Relaxed structures: P-3m1 TiS2(0001) on R-3c InF3(01-12)

6 cells of TiS2(0001) on 2 of InF3(01-12), with [1-100] along [01-1-1]; the film is strained by −0.7% and −2.8% in the plane and +2.0% along its normal. The learned potential PET-MAD placed the film on the substrate, for up to three pairs of terminations. DFT then relaxed up to 6 Å on each side of the interface, with the rest of the substrate held and the rest of the film rigid, and the same atoms of each slab alone.

The interface (60 F, 20 In, 48 S and 24 Ti atoms), relaxed in r2SCAN+rVV10:
152
Lattice="0 5.7461 0 -10.1654 0 0 0 0 56" pbc="T T F"
F -8.516 5.462 7.511
F -3.433 5.462 7.511
F -6.616 3.515 8.682
F -1.533 3.515 8.682
F -5.899 0.676 8.772
F -0.817 0.676 8.772
In -7.623 5.303 9.235
In -2.54 5.303 9.235
In -5.114 2.406 9.483
In -0.031 2.406 9.483
F -8.46 1.412 9.89
F -3.377 1.412 9.89
F -9.242 4.131 9.962
F -4.16 4.131 9.962
F -6.916 5.039 11.202
F -1.833 5.039 11.202
F -5.972 2.148 11.326
F -0.889 2.148 11.326
F -9.293 0.093 12.561
F -4.21 0.093 12.561
F -8.513 2.966 12.565
F -3.43 2.966 12.565
In -5.083 1.875 13.166
In 0 1.875 13.166
In -7.624 4.748 13.166
In -2.541 4.748 13.166
F -6.756 0.795 13.766
F -1.673 0.795 13.766
F -5.951 3.668 13.766
F -0.868 3.668 13.766
F -9.36 1.563 15.058
F -4.277 1.563 15.058
F -8.43 4.436 15.058
F -3.347 4.436 15.058
F -6.756 2.33 16.351
F -1.673 2.33 16.351
F -5.951 5.204 16.351
F -0.868 5.204 16.351
In -5.083 1.25 16.95
In 0 1.25 16.95
In -7.624 4.123 16.95
In -2.541 4.123 16.95
F -8.492 0.17 17.55
F -3.409 0.17 17.55
F -9.297 3.043 17.55
F -4.215 3.043 17.55
F -5.888 0.938 18.843
F -0.806 0.938 18.843
F -6.819 3.811 18.843
F -1.736 3.811 18.843
F -8.492 1.705 20.135
F -3.409 1.705 20.135
F -9.297 4.579 20.135
F -4.215 4.579 20.135
In -10.157 0.627 20.732
In -5.085 0.616 20.725
In -7.632 3.5 20.732
In -2.54 3.489 20.725
F -0.799 2.482 21.212
F -6.825 5.355 21.213
F -5.965 2.402 21.295
F -1.659 5.275 21.294
F -9.354 0.28 22.633
F -8.435 3.153 22.633
F -4.363 0.41 22.676
F -3.261 3.283 22.676
F -1.598 1.225 23.357
F -6.029 4.098 23.358
In -0.1 0.318 24.503
F -6.526 1.35 24.456
In -2.512 2.688 24.532
In -7.527 3.191 24.504
F -1.101 4.224 24.456
In -5.114 5.561 24.532
F -9.012 1.899 25.109
F -8.78 4.772 25.108
F -3.977 1.395 25.254
F -3.648 4.269 25.254
F -1.299 1.494 25.799
F -6.326 4.367 25.799
S -9.738 2.568 28.173
S -6.357 2.553 28.163
S -2.961 2.569 28.16
S -8.047 5.442 28.174
S -4.658 5.442 28.16
S -1.262 5.426 28.163
Ti -9.737 0.642 29.597
Ti -6.356 0.637 29.605
Ti -2.961 0.638 29.583
Ti -8.048 3.515 29.597
Ti -4.658 3.512 29.583
Ti -1.263 3.51 29.605
S -8.045 1.593 31.029
S -4.652 1.593 31.013
S -1.272 1.586 31.021
S -9.74 4.466 31.029
S -6.347 4.46 31.021
S -2.967 4.466 31.013
S -9.738 2.532 33.953
S -6.35 2.532 33.953
S -2.961 2.532 33.953
S -8.044 5.405 33.953
S -4.655 5.405 33.953
S -1.267 5.405 33.953
Ti -9.738 0.61 35.386
Ti -6.35 0.61 35.386
Ti -2.961 0.61 35.386
Ti -8.044 3.483 35.386
Ti -4.656 3.483 35.386
Ti -1.267 3.483 35.386
S -8.044 1.56 36.819
S -4.656 1.56 36.819
S -1.267 1.56 36.819
S -9.738 4.433 36.819
S -6.35 4.433 36.819
S -2.961 4.433 36.819
S -9.738 2.532 39.791
S -6.35 2.532 39.791
S -2.961 2.532 39.791
S -8.044 5.405 39.791
S -4.655 5.405 39.791
S -1.267 5.405 39.791
Ti -9.738 0.61 41.224
Ti -6.35 0.61 41.224
Ti -2.961 0.61 41.224
Ti -8.044 3.483 41.224
Ti -4.656 3.483 41.224
Ti -1.267 3.483 41.224
S -8.044 1.56 42.657
S -4.656 1.56 42.657
S -1.267 1.56 42.657
S -9.738 4.433 42.657
S -6.35 4.433 42.657
S -2.961 4.433 42.657
S -9.738 2.495 45.599
S -6.35 2.495 45.599
S -2.961 2.495 45.599
S -8.044 5.368 45.599
S -4.656 5.368 45.599
S -1.267 5.368 45.599
Ti -9.741 0.566 47.027
Ti -6.353 0.566 47.027
Ti -2.965 0.566 47.027
Ti -8.047 3.439 47.027
Ti -4.659 3.439 47.027
Ti -1.27 3.439 47.027
S -8.044 1.522 48.464
S -4.656 1.522 48.464
S -1.267 1.522 48.464
S -9.739 4.395 48.464
S -6.35 4.395 48.464
S -2.962 4.395 48.464

The strained slab of P-3m1 TiS2(0001) alone (48 S and 24 Ti atoms), relaxed in r2SCAN+rVV10:
72
Lattice="0 5.7461 0 -10.1654 0 0 0 0 33.6" pbc="T T F"
S -9.739 2.555 6.646
S -6.349 2.555 6.644
S -2.961 2.557 6.646
S -8.045 5.428 6.644
S -4.655 5.428 6.646
S -1.27 5.43 6.649
Ti -9.736 0.634 8.083
Ti -6.348 0.633 8.08
Ti -2.96 0.635 8.084
Ti -8.043 3.506 8.08
Ti -4.655 3.507 8.081
Ti -1.267 3.508 8.083
S -8.044 1.583 9.51
S -4.657 1.584 9.51
S -1.269 1.585 9.51
S -9.737 4.456 9.51
S -6.351 4.456 9.509
S -2.962 4.457 9.511
S -9.733 2.532 12.445
S -6.345 2.532 12.445
S -2.956 2.532 12.445
S -8.039 5.405 12.445
S -4.651 5.405 12.445
S -1.262 5.405 12.445
Ti -9.733 0.609 13.878
Ti -6.345 0.609 13.878
Ti -2.957 0.609 13.878
Ti -8.039 3.482 13.878
Ti -4.651 3.482 13.878
Ti -1.262 3.482 13.878
S -8.039 1.559 15.311
S -4.651 1.559 15.311
S -1.262 1.559 15.311
S -9.733 4.432 15.311
S -6.345 4.432 15.311
S -2.956 4.432 15.311
S -9.733 2.532 18.284
S -6.345 2.532 18.284
S -2.956 2.532 18.284
S -8.039 5.405 18.284
S -4.651 5.405 18.284
S -1.262 5.405 18.284
Ti -9.733 0.609 19.716
Ti -6.345 0.609 19.716
Ti -2.957 0.609 19.716
Ti -8.039 3.482 19.716
Ti -4.651 3.482 19.716
Ti -1.262 3.482 19.716
S -8.039 1.559 21.149
S -4.651 1.559 21.149
S -1.262 1.559 21.149
S -9.733 4.432 21.149
S -6.345 4.432 21.149
S -2.956 4.432 21.149
S -9.733 2.495 24.092
S -6.345 2.495 24.092
S -2.957 2.495 24.092
S -8.039 5.368 24.092
S -4.651 5.368 24.092
S -1.262 5.368 24.092
Ti -9.736 0.565 25.519
Ti -6.348 0.565 25.519
Ti -2.96 0.565 25.519
Ti -8.042 3.438 25.519
Ti -4.654 3.438 25.519
Ti -1.265 3.438 25.519
S -8.039 1.522 26.956
S -4.651 1.522 26.956
S -1.262 1.522 26.956
S -9.734 4.394 26.956
S -6.345 4.394 26.956
S -2.957 4.394 26.956
